Crystal record: Cs2NiS2F (P-3m1)

Cs2NiS2F was built from Cs2CoS2F (P-3m1; itself a constructed crystal) by replacing Co by Ni.

How was it computed?
Structure relaxed by r2SCAN in our DFT code. Relaxed separately: the hybrid HSE06 (our DFT code) and PBEsol (our DFT code).

Computing times, on virtual CPUs of a shared AMD EPYC server
Method | k-points | One run
r2SCAN (our DFT code) | 12×12×4 | 2.2 min on 1 CPU
PBEsol (our DFT code) | 12×12×4 | 70 s on 1 CPU
TASK (VASP) | 12×12×4 | not given
r2SCAN+rVV10 (our DFT code) | 12×12×4 | 72 s on 1 CPU
HSE12 (VASP) | 7×7×2 | not given
HSE06 (our DFT code) | 11×11×4 | 77 s on 12 CPUs
PBEsol+DMFT (w2dynamics) | 10×10×4 | not given
One run is the wall time to compute the 6-atom cell from scratch, at fixed geometry with those k-points, plus any analysis of its bands, orbitals and charges, which differs between methods. DMFT's k-points and times are for primitive cells, which can have fewer atoms, and one run covers its bands and all the iterations of its loop.

A machine-learned potential finds that this structure, once disturbed, distorts and gains at least 91 meV per atom. r2SCAN tends to overstate a metal's moments. The formation energy's elemental references include the S8 molecule. HSE06 tends to make a metal's bands too wide and its moments too large, so a GGA is often nearer to measurement. The density of states is a broadened average over interpolated bands, and can be 20% or more from the value at the Fermi level itself. Bulk Cs2NiS2F was computed with parallel spins. At its relaxed geometry under PBEsol, the lower of two antiparallel starts ends within 15 meV per magnetic atom, so the true order is left open. That test may not hold for r2SCAN, which finds much larger moments.

Where are the atoms?
The crystal is trigonal, P-3m1 (No. 164), with a = 3.755 Å, c = 11.397 Å. Its sites are F 1b (0, 0, 1/2); S 2d (2/3, 1/3, 0.0975); Ni 1a (0, 0, 0); Cs 2d (1/3, 2/3, 0.3295).

What does the calculation predict?
Property | r2SCAN | HSE06 | PBEsol
Formation energy (eV/atom) | −1.322 | −1.247 | −1.188
Spin moment per atom (μB) | 0.17 | 0.17 | 0.16
Volume per atom (Å³) | 23.20 | 23.72 | 22.15
Density of states at E_F (states/eV per atom) | 0.44 | 0.28 | 0.48
Highest phonon at Γ (cm⁻¹) | 284 | 269 | 274

It has no band gap in r2SCAN, and the states at the Fermi level are mainly S p and Ni d. It has none in HSE06 either. Dynamical mean-field theory (PBEsol+DMFT in w2dynamics; U = 8.9 eV and J = 0.93 eV on Ni d; a static U of 12 eV on F p and 3 eV on S p) describes the paramagnet at 600 K. Such results depend on U and J, and some true Mott insulators stay metals. The paramagnet is a metal whose quasiparticles are damped, so its mass enhancement is rough. It has a mass enhancement of 1.8 and no large unscreened d moment.

What is known of its stability?
At 0 K, r2SCAN finds it unstable, with imaginary vibration at the zone centre (down to 144i cm⁻¹).